Relaxed structures from a DFT study of an adlayer of SiF on Si-terminated NiSi2(111)

They can include metastable forms and reference structures, such as a clean host or a free molecule. Learned potentials proposed many of the starting structures, and made any amorphous part.

A slab (F12Ni36Si84), relaxed in rev-vdW-DF2 with the first 54 atoms held:
132
Lattice="11.5344 0 0 -5.7672 9.9891 0 0 0 27.5" pbc="T T F"
Si 0 2.22 6
Si 3.845 2.22 6
Si 7.69 2.22 6
Si -1.922 5.55 6
Si 1.922 5.55 6
Si 5.767 5.55 6
Si -3.845 8.879 6
Si 0 8.879 6
Si 3.845 8.879 6
Ni 1.922 1.11 6.785
Ni 5.767 1.11 6.785
Ni 9.612 1.11 6.785
Ni 0 4.44 6.785
Ni 3.845 4.44 6.785
Ni 7.69 4.44 6.785
Ni -1.922 7.769 6.785
Ni 1.922 7.769 6.785
Ni 5.767 7.769 6.785
Si 0 0 7.57
Si 3.845 0 7.57
Si 7.69 0 7.57
Si -1.922 3.33 7.57
Si 1.922 3.33 7.57
Si 5.767 3.33 7.57
Si -3.845 6.659 7.57
Si 0 6.659 7.57
Si 3.845 6.659 7.57
Si 1.922 1.11 9.139
Si 5.767 1.11 9.139
Si 9.612 1.11 9.139
Si 0 4.44 9.139
Si 3.845 4.44 9.139
Si 7.69 4.44 9.139
Si -1.922 7.769 9.139
Si 1.922 7.769 9.139
Si 5.767 7.769 9.139
Ni 0 0 9.924
Ni 3.845 0 9.924
Ni 7.69 0 9.924
Ni -1.922 3.33 9.924
Ni 1.922 3.33 9.924
Ni 5.767 3.33 9.924
Ni -3.845 6.659 9.924
Ni 0 6.659 9.924
Ni 3.845 6.659 9.924
Si 0 2.22 10.709
Si 3.845 2.22 10.709
Si 7.69 2.22 10.709
Si -1.922 5.55 10.709
Si 1.922 5.55 10.709
Si 5.767 5.55 10.709
Si -3.845 8.879 10.709
Si 0 8.879 10.709
Si 3.845 8.879 10.709
Si -1.914 3.334 12.266
Si 1.947 3.326 12.28
Si 5.787 3.299 12.266
Si -3.826 6.642 12.28
Si 3.87 6.64 12.269
Si 0.044 6.67 12.276
Si -5.755 9.986 12.284
Si -1.903 9.962 12.272
Si 1.957 9.977 12.269
Ni 0.001 2.256 13.036
Ni 5.774 5.514 13.036
Ni -1.869 5.562 13.039
Ni 3.865 2.186 13.07
Ni 7.712 2.201 13.084
Ni 1.959 5.537 13.089
Ni 3.872 8.845 13.069
Ni -3.842 8.857 13.051
Ni 0.038 8.894 13.094
Si 1.9 1.086 13.792
Si 9.643 1.078 13.8
Si 7.729 4.449 13.765
Si -1.903 7.77 13.847
Si 5.81 1.114 13.912
Si 3.898 4.423 13.89
Si 0.012 4.463 13.881
Si 5.782 7.716 13.867
Si 1.956 7.774 13.885
Si -0.044 2.246 15.371
Si 3.877 2.189 15.376
Si 5.892 5.474 15.418
Si -1.941 5.594 15.427
Si 2.006 5.562 15.417
Si -3.86 8.78 15.421
Si 0.056 8.935 15.446
Si 7.758 2.115 15.468
Si 3.903 8.805 15.459
Ni 7.816 4.324 15.999
Ni 9.701 1.03 16.082
Ni 1.821 1.122 16.082
Ni 0.069 4.486 16.239
Ni 5.81 7.65 16.179
Ni -1.868 7.834 16.177
Ni 1.957 7.797 16.245
Ni 3.908 4.385 16.276
Ni 5.79 1.13 16.352
Si 3.76 0.03 16.799
Si -1.833 3.304 16.902
Si 1.944 3.283 16.889
Si -0.083 6.745 16.894
Si 7.764 0.037 17.048
Si 5.931 3.37 16.956
Si 5.8 9.869 16.967
Si 3.923 6.591 17.069
Si 6.952 6.688 18.032
Si 1.857 6.952 18.346
Si 1.757 1.183 18.398
Si 3.765 3.331 18.398
Si 0.766 4.924 18.374
Si -2.48 7.709 18.441
Si 4.973 1.269 18.63
Si 7.037 4.416 18.796
Si 8.902 3.026 19.12
Si 8.636 0.669 19.203
F 0.612 2.036 19.232
Si 4.964 7.198 19.173
Si 4.94 9.546 19.178
F -1.718 6.662 19.454
Si -2.437 9.831 19.543
F 6.12 1.614 19.744
F 1.776 7.775 19.721
F 3.486 4.156 19.751
F 0.203 4.607 19.826
F 6.196 4.432 20.191
F -1.911 3.379 20.513
F 8.057 0.227 20.645
F 4.434 6.646 20.59
F 5.76 9.832 20.551
F -2.668 9.719 21.136

A slab (F12Ni36Si84), relaxed in rev-vdW-DF2 with the first 54 atoms held:
132
Lattice="11.5344 0 0 -5.7672 9.9891 0 0 0 27.5" pbc="T T F"
Si 0 2.22 6
Si 3.845 2.22 6
Si 7.69 2.22 6
Si -1.922 5.55 6
Si 1.922 5.55 6
Si 5.767 5.55 6
Si -3.845 8.879 6
Si 0 8.879 6
Si 3.845 8.879 6
Ni 1.922 1.11 6.785
Ni 5.767 1.11 6.785
Ni 9.612 1.11 6.785
Ni 0 4.44 6.785
Ni 3.845 4.44 6.785
Ni 7.69 4.44 6.785
Ni -1.922 7.769 6.785
Ni 1.922 7.769 6.785
Ni 5.767 7.769 6.785
Si 0 0 7.57
Si 3.845 0 7.57
Si 7.69 0 7.57
Si -1.922 3.33 7.57
Si 1.922 3.33 7.57
Si 5.767 3.33 7.57
Si -3.845 6.659 7.57
Si 0 6.659 7.57
Si 3.845 6.659 7.57
Si 1.922 1.11 9.139
Si 5.767 1.11 9.139
Si 9.612 1.11 9.139
Si 0 4.44 9.139
Si 3.845 4.44 9.139
Si 7.69 4.44 9.139
Si -1.922 7.769 9.139
Si 1.922 7.769 9.139
Si 5.767 7.769 9.139
Ni 0 0 9.924
Ni 3.845 0 9.924
Ni 7.69 0 9.924
Ni -1.922 3.33 9.924
Ni 1.922 3.33 9.924
Ni 5.767 3.33 9.924
Ni -3.845 6.659 9.924
Ni 0 6.659 9.924
Ni 3.845 6.659 9.924
Si 0 2.22 10.709
Si 3.845 2.22 10.709
Si 7.69 2.22 10.709
Si -1.922 5.55 10.709
Si 1.922 5.55 10.709
Si 5.767 5.55 10.709
Si -3.845 8.879 10.709
Si 0 8.879 10.709
Si 3.845 8.879 10.709
Si -1.891 3.335 12.271
Si 1.959 3.29 12.279
Si 5.794 3.287 12.27
Si 0.024 6.64 12.271
Si 3.845 6.63 12.27
Si 7.688 6.644 12.283
Si -1.892 9.943 12.276
Si -5.754 9.981 12.287
Si 1.957 9.984 12.267
Ni 5.75 5.499 13.019
Ni -1.911 5.563 13.038
Ni 0.031 2.233 13.062
Ni 3.884 2.151 13.08
Ni 7.74 2.22 13.063
Ni 1.927 5.5 13.086
Ni 3.854 8.845 13.064
Ni -3.84 8.867 13.063
Ni 0.057 8.858 13.068
Si 9.647 1.08 13.784
Si 7.702 4.446 13.832
Si 5.778 7.721 13.806
Si -1.903 7.778 13.847
Si 1.931 1.073 13.871
Si 5.848 1.087 13.851
Si -0.044 4.449 13.877
Si 3.861 4.379 13.861
Si 1.962 7.733 13.878
Si 3.968 2.107 15.402
Si -0.001 2.217 15.413
Si 7.794 2.23 15.447
Si 1.937 5.472 15.4
Si 5.734 5.482 15.357
Si -2.018 5.631 15.43
Si 3.865 8.827 15.448
Si 0.118 8.868 15.422
Si -3.869 8.786 15.464
Ni 9.714 1.063 16.058
Ni 7.653 4.49 16.122
Ni 5.746 7.666 16.078
Ni 1.926 1.1 16.219
Ni 5.951 1.061 16.18
Ni 3.858 4.274 16.241
Ni -0.114 4.458 16.229
Ni 1.989 7.653 16.242
Ni -1.846 7.88 16.164
Si 3.925 0.055 16.847
Si 1.826 3.333 16.821
Si -0.096 6.728 16.916
Si 5.807 9.882 16.916
Si 5.866 3.311 16.976
Si 9.514 3.304 16.959
Si 3.96 6.487 17.031
Si 2.094 9.924 16.982
Si 7.157 6.32 17.492
Si 3.646 3.238 18.422
Si 0.644 4.818 18.354
Si 1.934 6.729 18.351
Si -2.57 7.561 18.367
Si 2.117 1.321 18.523
Si 5.164 0.382 18.912
Si 5.374 6.719 18.96
F 0.289 8.99 19.025
Si 8.917 0.175 19.148
Si 6.371 2.419 19.104
Si 8.804 2.491 19.069
Si 5.225 9.051 19.079
F 0.772 1.89 19.282
F -1.801 6.522 19.381
F 3.432 4.22 19.69
Si -2.648 9.569 19.72
F 0.043 4.425 19.775
F 2.169 7.347 19.811
F 9.183 3.31 20.401
F 5.17 6.082 20.425
F 5.972 9.519 20.445
F 5.993 3.202 20.474
F 2.367 9.867 20.543
F -2.943 9.322 21.281

A slab (F12Ni36Si84), relaxed in rev-vdW-DF2 with the first 54 atoms held:
132
Lattice="11.5344 0 0 -5.7672 9.9891 0 0 0 27.5" pbc="T T F"
Si 0 2.22 6
Si 3.845 2.22 6
Si 7.69 2.22 6
Si -1.922 5.55 6
Si 1.922 5.55 6
Si 5.767 5.55 6
Si -3.845 8.879 6
Si 0 8.879 6
Si 3.845 8.879 6
Ni 1.922 1.11 6.785
Ni 5.767 1.11 6.785
Ni 9.612 1.11 6.785
Ni 0 4.44 6.785
Ni 3.845 4.44 6.785
Ni 7.69 4.44 6.785
Ni -1.922 7.769 6.785
Ni 1.922 7.769 6.785
Ni 5.767 7.769 6.785
Si 0 0 7.57
Si 3.845 0 7.57
Si 7.69 0 7.57
Si -1.922 3.33 7.57
Si 1.922 3.33 7.57
Si 5.767 3.33 7.57
Si -3.845 6.659 7.57
Si 0 6.659 7.57
Si 3.845 6.659 7.57
Si 1.922 1.11 9.139
Si 5.767 1.11 9.139
Si 9.612 1.11 9.139
Si 0 4.44 9.139
Si 3.845 4.44 9.139
Si 7.69 4.44 9.139
Si -1.922 7.769 9.139
Si 1.922 7.769 9.139
Si 5.767 7.769 9.139
Ni 0 0 9.924
Ni 3.845 0 9.924
Ni 7.69 0 9.924
Ni -1.922 3.33 9.924
Ni 1.922 3.33 9.924
Ni 5.767 3.33 9.924
Ni -3.845 6.659 9.924
Ni 0 6.659 9.924
Ni 3.845 6.659 9.924
Si 0 2.22 10.709
Si 3.845 2.22 10.709
Si 7.69 2.22 10.709
Si -1.922 5.55 10.709
Si 1.922 5.55 10.709
Si 5.767 5.55 10.709
Si -3.845 8.879 10.709
Si 0 8.879 10.709
Si 3.845 8.879 10.709
Si 11.516 0 12.28
Si -1.899 3.331 12.275
Si 1.968 3.311 12.268
Si 5.816 3.319 12.275
Si 3.889 6.623 12.268
Si -3.817 6.656 12.279
Si 0.058 6.655 12.286
Si -1.914 9.972 12.271
Si 1.935 9.978 12.264
Ni -1.871 5.558 13.034
Ni 0.024 2.247 13.058
Ni 3.903 2.193 13.057
Ni 7.727 2.196 13.073
Ni 1.993 5.505 13.085
Ni 5.819 5.535 13.091
Ni 3.817 8.832 13.055
Ni -3.877 8.881 13.063
Ni 0.019 8.897 13.077
Si 1.939 1.122 13.807
Si 9.649 1.078 13.79
Si 7.758 4.419 13.808
Si -1.914 7.773 13.767
Si 5.837 1.106 13.914
Si 3.934 4.402 13.901
Si 0.031 4.459 13.876
Si 1.899 7.725 13.875
Si 5.737 7.75 13.863
Si 3.954 2.165 15.371
Si -0.028 2.252 15.405
Si 2.049 5.453 15.419
Si -1.855 5.605 15.406
Si 3.728 8.803 15.401
Si -3.947 8.89 15.394
Si -0.003 8.877 15.435
Si 7.76 2.185 15.466
Si 5.929 5.501 15.458
Ni -2.006 7.827 16.043
Ni 9.649 1.028 16.065
Ni 1.918 1.171 16.143
Ni 7.887 4.42 16.087
Ni 0.049 4.503 16.246
Ni 1.813 7.657 16.238
Ni 5.673 7.764 16.227
Ni 4.077 4.337 16.284
Ni 5.84 1.109 16.357
Si -1.943 9.971 16.789
Si 0.026 0.037 16.883
Si 7.657 6.684 16.92
Si -1.792 3.268 16.96
Si 2.071 3.271 16.982
Si 3.896 6.543 16.997
Si 1.974 9.908 16.995
Si 6.107 3.342 17.125
Si -0.194 6.74 17.083
Si 4.005 3.333 18.428
Si 0.863 4.739 18.36
Si 2.043 6.736 18.356
Si 4.878 8.421 18.383
Si 1.743 0.57 18.455
Si 4.989 1.125 18.669
Si 8.981 0.068 19.006
Si 9.295 2.387 19.121
Si -3.423 5.983 19.135
Si -1.419 7.235 19.099
Si 7.353 3.734 19.155
F 1.181 1.704 19.488
Si -2.23 9.466 19.541
F 6.284 1.12 19.67
F 3.835 4.265 19.734
F 5.607 7.942 19.729
F 0.206 4.375 19.766
F 2.067 7.45 19.789
F -1.511 2.702 20.523
F 6.503 3.655 20.533
F 7.525 6.563 20.529
F -0.562 6.982 20.454
F 2.792 9.736 20.53
F -2.49 9.449 21.138

A slab (F13Ni36Si85), relaxed in rev-vdW-DF2 with the first 54 atoms held:
134
Lattice="11.5344 0 0 -5.7672 9.9891 0 0 0 27.5" pbc="T T F"
Si 0 2.22 6
Si 3.845 2.22 6
Si 7.69 2.22 6
Si -1.922 5.55 6
Si 1.922 5.55 6
Si 5.767 5.55 6
Si -3.845 8.879 6
Si 0 8.879 6
Si 3.845 8.879 6
Ni 1.922 1.11 6.785
Ni 5.767 1.11 6.785
Ni 9.612 1.11 6.785
Ni 0 4.44 6.785
Ni 3.845 4.44 6.785
Ni 7.69 4.44 6.785
Ni -1.922 7.769 6.785
Ni 1.922 7.769 6.785
Ni 5.767 7.769 6.785
Si 0 0 7.57
Si 3.845 0 7.57
Si 7.69 0 7.57
Si -1.922 3.33 7.57
Si 1.922 3.33 7.57
Si 5.767 3.33 7.57
Si -3.845 6.659 7.57
Si 0 6.659 7.57
Si 3.845 6.659 7.57
Si 1.922 1.11 9.139
Si 5.767 1.11 9.139
Si 9.612 1.11 9.139
Si 0 4.44 9.139
Si 3.845 4.44 9.139
Si 7.69 4.44 9.139
Si -1.922 7.769 9.139
Si 1.922 7.769 9.139
Si 5.767 7.769 9.139
Ni 0 0 9.924
Ni 3.845 0 9.924
Ni 7.69 0 9.924
Ni -1.922 3.33 9.924
Ni 1.922 3.33 9.924
Ni 5.767 3.33 9.924
Ni -3.845 6.659 9.924
Ni 0 6.659 9.924
Ni 3.845 6.659 9.924
Si 0 2.22 10.709
Si 3.845 2.22 10.709
Si 7.69 2.22 10.709
Si -1.922 5.55 10.709
Si 1.922 5.55 10.709
Si 5.767 5.55 10.709
Si -3.845 8.879 10.709
Si 0 8.879 10.709
Si 3.845 8.879 10.709
Si -1.889 3.325 12.275
Si 1.969 3.299 12.272
Si 5.818 3.293 12.274
Si -3.821 6.646 12.283
Si 3.894 6.618 12.272
Si 0.071 6.651 12.283
Si -1.912 9.974 12.26
Si 1.951 9.966 12.271
Si 5.765 9.98 12.282
Ni -1.858 5.556 13.031
Ni -3.852 8.877 13.044
Ni 0.01 8.896 13.043
Ni 0.017 2.234 13.053
Ni 3.905 2.187 13.08
Ni 7.75 2.183 13.078
Ni 2.002 5.493 13.073
Ni 5.814 5.497 13.065
Ni 3.847 8.836 13.059
Si 9.66 1.041 13.823
Si 1.933 1.104 13.813
Si 7.765 4.406 13.81
Si 5.764 7.725 13.821
Si -1.909 7.776 13.78
Si 5.864 1.089 13.931
Si 0.053 4.455 13.875
Si 1.921 7.741 13.861
Si 3.937 4.391 13.972
Si 3.982 2.101 15.398
Si -0.014 2.229 15.406
Si 5.895 5.411 15.43
Si 2.1 5.497 15.439
Si -1.85 5.61 15.401
Si -3.93 8.838 15.4
Si 0.023 8.879 15.402
Si 7.83 2.149 15.485
Si 3.838 8.716 15.507
Ni 9.726 0.989 16.087
Ni 1.878 1.127 16.127
Ni 7.882 4.397 16.079
Ni 5.771 7.617 16.094
Ni -1.969 7.848 16.055
Ni 0.033 4.486 16.202
Ni 1.805 7.701 16.161
Ni 5.977 1.04 16.352
Ni 4.114 4.186 16.403
Si 3.866 0.015 16.796
Si -1.793 3.236 16.942
Si 1.993 3.326 16.855
Si -3.789 6.618 16.902
Si 5.83 9.847 16.925
Si -0.159 6.755 17.061
Si 2.114 9.829 17.072
Si 6.127 3.26 17.156
Si 4.617 6.209 17.555
Si 2.421 6.745 18.111
Si 0.945 4.912 18.306
Si 2.124 1.244 18.442
Si 3.845 3.055 18.502
Si 5.278 1.115 18.634
Si -1.498 7.413 19.038
Si 9.004 0.11 19.214
F 0.841 1.891 19.237
Si 9.267 2.447 19.151
Si 7.356 3.822 19.15
Si 5.394 9.096 19.159
Si -3.425 6.054 19.505
Si 5.854 6.787 19.457
F 2.308 7.49 19.548
Si -2.17 9.691 19.52
F 6.502 1.06 19.712
F 0.345 4.568 19.739
F 3.642 3.993 19.799
F -0.475 7.236 20.289
F -1.459 2.914 20.46
F 6.416 3.638 20.465
F -5.421 9.709 20.482
F 2.7 9.777 20.699
F 5.162 6.396 20.863
F -3.14 5.974 21.117
F -2.389 9.645 21.118

A slab (F13Ni36Si85), relaxed in rev-vdW-DF2 with the first 54 atoms held:
134
Lattice="11.5344 0 0 -5.7672 9.9891 0 0 0 27.5" pbc="T T F"
Si 0 2.22 6
Si 3.845 2.22 6
Si 7.69 2.22 6
Si -1.922 5.55 6
Si 1.922 5.55 6
Si 5.767 5.55 6
Si -3.845 8.879 6
Si 0 8.879 6
Si 3.845 8.879 6
Ni 1.922 1.11 6.785
Ni 5.767 1.11 6.785
Ni 9.612 1.11 6.785
Ni 0 4.44 6.785
Ni 3.845 4.44 6.785
Ni 7.69 4.44 6.785
Ni -1.922 7.769 6.785
Ni 1.922 7.769 6.785
Ni 5.767 7.769 6.785
Si 0 0 7.57
Si 3.845 0 7.57
Si 7.69 0 7.57
Si -1.922 3.33 7.57
Si 1.922 3.33 7.57
Si 5.767 3.33 7.57
Si -3.845 6.659 7.57
Si 0 6.659 7.57
Si 3.845 6.659 7.57
Si 1.922 1.11 9.139
Si 5.767 1.11 9.139
Si 9.612 1.11 9.139
Si 0 4.44 9.139
Si 3.845 4.44 9.139
Si 7.69 4.44 9.139
Si -1.922 7.769 9.139
Si 1.922 7.769 9.139
Si 5.767 7.769 9.139
Ni 0 0 9.924
Ni 3.845 0 9.924
Ni 7.69 0 9.924
Ni -1.922 3.33 9.924
Ni 1.922 3.33 9.924
Ni 5.767 3.33 9.924
Ni -3.845 6.659 9.924
Ni 0 6.659 9.924
Ni 3.845 6.659 9.924
Si 0 2.22 10.709
Si 3.845 2.22 10.709
Si 7.69 2.22 10.709
Si -1.922 5.55 10.709
Si 1.922 5.55 10.709
Si 5.767 5.55 10.709
Si -3.845 8.879 10.709
Si 0 8.879 10.709
Si 3.845 8.879 10.709
Si 0.01 0.015 12.283
Si 7.722 0 12.271
Si -1.902 3.347 12.271
Si 1.973 3.314 12.273
Si 5.809 3.299 12.266
Si 3.881 6.638 12.27
Si -3.832 6.657 12.278
Si 0.06 6.655 12.286
Si -1.889 9.968 12.268
Ni 0.014 2.264 13.046
Ni 5.793 5.507 13.048
Ni -1.893 5.574 13.036
Ni 3.898 2.175 13.073
Ni 7.736 2.218 13.074
Ni 1.99 5.513 13.1
Ni -3.844 8.888 13.051
Ni 0.043 8.88 13.095
Ni 3.865 8.866 13.061
Si 1.915 1.124 13.809
Si 9.65 1.103 13.799
Si 7.732 4.435 13.815
Si 5.773 7.733 13.791
Si -1.913 7.789 13.801
Si 5.858 1.115 13.908
Si 3.925 4.383 13.917
Si 0.013 4.475 13.853
Si 1.969 7.76 13.872
Si 3.969 2.128 15.385
Si -0.013 2.315 15.402
Si 2.069 5.502 15.427
Si 5.835 5.455 15.437
Si -1.9 5.61 15.382
Si -3.925 8.891 15.392
Si 0.093 8.914 15.427
Si 3.879 8.89 15.444
Si 7.794 2.232 15.478
Ni 9.715 1.125 16.075
Ni 1.844 1.152 16.145
Ni 7.82 4.474 16.104
Ni 5.753 7.693 16.07
Ni -1.973 7.856 16.123
Ni 0.014 4.596 16.233
Ni 2.011 7.749 16.244
Ni 5.949 1.085 16.345
Ni 4.001 4.233 16.36
Si 3.834 0.07 16.785
Si 1.945 3.34 16.865
Si -0.063 6.824 16.895
Si 5.796 9.918 16.903
Si -1.825 3.352 16.967
Si 3.95 6.515 16.999
Si -3.848 6.694 16.962
Si 7.901 0.001 17.081
Si 6.032 3.327 17.146
Si 0.908 4.83 18.37
Si 1.844 6.962 18.357
Si -1.824 7.642 18.442
Si 2.103 1.255 18.478
Si 3.818 3.017 18.487
Si 5.26 1.084 18.617
Si 4.819 6.986 19.144
Si 5.165 9.292 19.094
Si 9.125 2.785 19.201
Si 7.004 6.18 19.185
Si 8.904 0.449 19.263
F 0.78 1.838 19.277
Si 7.045 3.861 19.276
F -1.73 6.256 19.333
Si -2.185 9.695 19.543
F 6.486 1.081 19.711
F 1.63 7.82 19.698
F 3.662 3.977 19.776
F 0.424 4.481 19.845
F -5.414 9.526 20.385
F -1.637 3.224 20.543
F 4.016 6.569 20.489
F -3.951 6.897 20.519
F 6.267 3.531 20.663
F 8.479 0.021 20.765
F -2.301 9.483 21.133

A slab (F13Ni36Si85), relaxed in rev-vdW-DF2 with the first 54 atoms held:
134
Lattice="11.5344 0 0 -5.7672 9.9891 0 0 0 27.5" pbc="T T F"
Si 0 2.22 6
Si 3.845 2.22 6
Si 7.69 2.22 6
Si -1.922 5.55 6
Si 1.922 5.55 6
Si 5.767 5.55 6
Si -3.845 8.879 6
Si 0 8.879 6
Si 3.845 8.879 6
Ni 1.922 1.11 6.785
Ni 5.767 1.11 6.785
Ni 9.612 1.11 6.785
Ni 0 4.44 6.785
Ni 3.845 4.44 6.785
Ni 7.69 4.44 6.785
Ni -1.922 7.769 6.785
Ni 1.922 7.769 6.785
Ni 5.767 7.769 6.785
Si 0 0 7.57
Si 3.845 0 7.57
Si 7.69 0 7.57
Si -1.922 3.33 7.57
Si 1.922 3.33 7.57
Si 5.767 3.33 7.57
Si -3.845 6.659 7.57
Si 0 6.659 7.57
Si 3.845 6.659 7.57
Si 1.922 1.11 9.139
Si 5.767 1.11 9.139
Si 9.612 1.11 9.139
Si 0 4.44 9.139
Si 3.845 4.44 9.139
Si 7.69 4.44 9.139
Si -1.922 7.769 9.139
Si 1.922 7.769 9.139
Si 5.767 7.769 9.139
Ni 0 0 9.924
Ni 3.845 0 9.924
Ni 7.69 0 9.924
Ni -1.922 3.33 9.924
Ni 1.922 3.33 9.924
Ni 5.767 3.33 9.924
Ni -3.845 6.659 9.924
Ni 0 6.659 9.924
Ni 3.845 6.659 9.924
Si 0 2.22 10.709
Si 3.845 2.22 10.709
Si 7.69 2.22 10.709
Si -1.922 5.55 10.709
Si 1.922 5.55 10.709
Si 5.767 5.55 10.709
Si -3.845 8.879 10.709
Si 0 8.879 10.709
Si 3.845 8.879 10.709
Si 0.013 0.01 12.286
Si 7.724 0.003 12.27
Si -1.886 3.321 12.277
Si 1.954 3.312 12.281
Si 5.806 3.313 12.265
Si 0.038 6.645 12.279
Si 3.871 6.649 12.269
Si -3.828 6.661 12.281
Si -1.894 9.974 12.266
Ni -1.903 5.538 13.038
Ni 5.79 5.529 13.033
Ni 0.027 2.229 13.113
Ni 3.89 2.185 13.065
Ni 7.733 2.224 13.06
Ni 1.965 5.528 13.089
Ni -3.837 8.898 13.072
Ni 0.039 8.872 13.068
Ni 3.862 8.87 13.062
Si 9.624 1.093 13.846
Si 7.707 4.43 13.826
Si 5.772 7.747 13.803
Si -1.914 7.762 13.77
Si 1.941 1.118 13.87
Si 5.852 1.115 13.868
Si 3.907 4.411 13.858
Si 0.009 4.453 13.863
Si 1.971 7.767 13.876
Si 3.954 2.169 15.37
Si 2.012 5.534 15.403
Si 5.825 5.493 15.406
Si -1.917 5.562 15.375
Si -3.901 8.901 15.418
Si 0.079 8.91 15.379
Si 3.887 8.877 15.449
Si 0.002 2.248 15.481
Si 7.798 2.232 15.461
Ni 9.681 1.099 16.148
Ni 7.771 4.47 16.127
Ni 5.777 7.723 16.087
Ni -1.965 7.81 16.074
Ni 3.945 4.365 16.239
Ni 0.002 4.551 16.248
Ni 1.942 1.144 16.276
Ni 5.924 1.142 16.269
Ni 1.977 7.782 16.278
Si 3.91 0.022 16.761
Si 1.932 3.36 16.837
Si -0.059 6.79 16.877
Si -1.864 3.349 16.985
Si 3.943 6.588 17.007
Si -3.85 6.685 16.951
Si -5.712 9.945 16.955
Si 5.947 3.348 17.138
Si 2.052 9.958 17.181
Si 3.817 3.314 18.358
Si 0.872 4.8 18.374
Si 1.837 6.923 18.372
Si -1.856 7.46 18.383
Si 5.751 0.409 18.503
Si 2.59 1.218 18.594
Si 9.029 2.894 19.23
Si 6.945 6.254 19.169
Si 4.784 7.113 19.17
Si 5.164 9.419 19.159
Si 8.897 0.559 19.278
Si 6.927 3.931 19.306
F -1.751 6.069 19.269
F 1.37 1.795 19.52
F 6.071 1.554 19.644
Si -1.899 9.461 19.581
F 3.706 4.214 19.694
F 1.612 7.742 19.736
F 0.418 4.373 19.837
F -3.927 6.954 20.478
F -5.43 9.617 20.462
F -1.754 3.335 20.585
F 4.033 6.726 20.553
F 8.187 0.134 20.671
F 6.257 3.763 20.774
F -1.845 9.252 21.173

A slab (F13Ni36Si85), relaxed in rev-vdW-DF2 with the first 54 atoms held:
134
Lattice="11.5344 0 0 -5.7672 9.9891 0 0 0 27.5" pbc="T T F"
Si 0 2.22 6
Si 3.845 2.22 6
Si 7.69 2.22 6
Si -1.922 5.55 6
Si 1.922 5.55 6
Si 5.767 5.55 6
Si -3.845 8.879 6
Si 0 8.879 6
Si 3.845 8.879 6
Ni 1.922 1.11 6.785
Ni 5.767 1.11 6.785
Ni 9.612 1.11 6.785
Ni 0 4.44 6.785
Ni 3.845 4.44 6.785
Ni 7.69 4.44 6.785
Ni -1.922 7.769 6.785
Ni 1.922 7.769 6.785
Ni 5.767 7.769 6.785
Si 0 0 7.57
Si 3.845 0 7.57
Si 7.69 0 7.57
Si -1.922 3.33 7.57
Si 1.922 3.33 7.57
Si 5.767 3.33 7.57
Si -3.845 6.659 7.57
Si 0 6.659 7.57
Si 3.845 6.659 7.57
Si 1.922 1.11 9.139
Si 5.767 1.11 9.139
Si 9.612 1.11 9.139
Si 0 4.44 9.139
Si 3.845 4.44 9.139
Si 7.69 4.44 9.139
Si -1.922 7.769 9.139
Si 1.922 7.769 9.139
Si 5.767 7.769 9.139
Ni 0 0 9.924
Ni 3.845 0 9.924
Ni 7.69 0 9.924
Ni -1.922 3.33 9.924
Ni 1.922 3.33 9.924
Ni 5.767 3.33 9.924
Ni -3.845 6.659 9.924
Ni 0 6.659 9.924
Ni 3.845 6.659 9.924
Si 0 2.22 10.709
Si 3.845 2.22 10.709
Si 7.69 2.22 10.709
Si -1.922 5.55 10.709
Si 1.922 5.55 10.709
Si 5.767 5.55 10.709
Si -3.845 8.879 10.709
Si 0 8.879 10.709
Si 3.845 8.879 10.709
Si 7.723 0.011 12.278
Si -1.892 3.347 12.275
Si 1.961 3.293 12.268
Si 5.801 3.295 12.26
Si 0.026 6.649 12.284
Si 3.846 6.626 12.266
Si -3.839 6.656 12.272
Si -5.759 9.983 12.282
Si -1.877 9.96 12.273
Ni 5.769 5.509 13.012
Ni 0.029 2.224 13.053
Ni 3.895 2.168 13.069
Ni 7.738 2.245 13.086
Ni 1.937 5.492 13.089
Ni -1.923 5.576 13.084
Ni 3.851 8.842 13.058
Ni -3.828 8.884 13.068
Ni 0.056 8.873 13.097
Si 9.642 1.082 13.787
Si 5.772 7.732 13.777
Si 1.94 1.117 13.858
Si 5.851 1.11 13.883
Si -0.025 4.43 13.86
Si 3.876 4.38 13.868
Si 7.688 4.448 13.886
Si 1.965 7.729 13.866
Si -1.892 7.799 13.856
Si 5.708 5.478 15.343
Si 3.957 2.106 15.395
Si -0.011 2.222 15.406
Si 1.926 5.466 15.398
Si -1.979 5.626 15.425
Si 3.848 8.846 15.43
Si -3.887 8.904 15.395
Si 0.114 8.901 15.449
Si 7.8 2.259 15.478
Ni 9.701 1.07 16.064
Ni 5.74 7.693 16.055
Ni 1.926 1.106 16.244
Ni 5.967 1.096 16.236
Ni -0.144 4.454 16.241
Ni 1.983 7.649 16.238
Ni -1.884 7.899 16.23
Ni 3.871 4.263 16.274
Ni 7.661 4.543 16.26
Si 1.823 3.342 16.819
Si 3.943 0.097 16.94
Si -0.082 6.729 16.921
Si -3.854 6.832 16.896
Si 5.793 9.91 16.905
Si 9.529 3.263 17.029
Si 3.95 6.49 17.009
Si 2.1 9.902 16.999
Si 5.836 3.284 17.162
Si 1.932 6.708 18.346
Si 3.632 3.232 18.439
Si 0.641 4.801 18.355
Si 6.935 5.19 18.404
Si 2.11 1.357 18.542
Si -2.445 7.811 18.54
Si 5.194 0.391 18.989
Si 5.228 6.704 19.028
Si 5.319 9.029 19.048
Si 8.952 0.057 19.137
F 0.267 8.968 19.092
Si 8.918 2.369 19.159
F 0.733 1.903 19.268
Si 6.469 2.33 19.282
F -1.684 6.713 19.47
F 3.484 4.21 19.719
F 7.862 4.917 19.702
F 0.007 4.456 19.774
F 2.137 7.319 19.812
Si -2.621 9.75 19.898
F -5.477 9.5 20.418
F 4.769 6.302 20.523
F 9.464 2.945 20.555
F 2.446 9.759 20.559
F 6.013 3.022 20.68
F -2.95 9.531 21.453
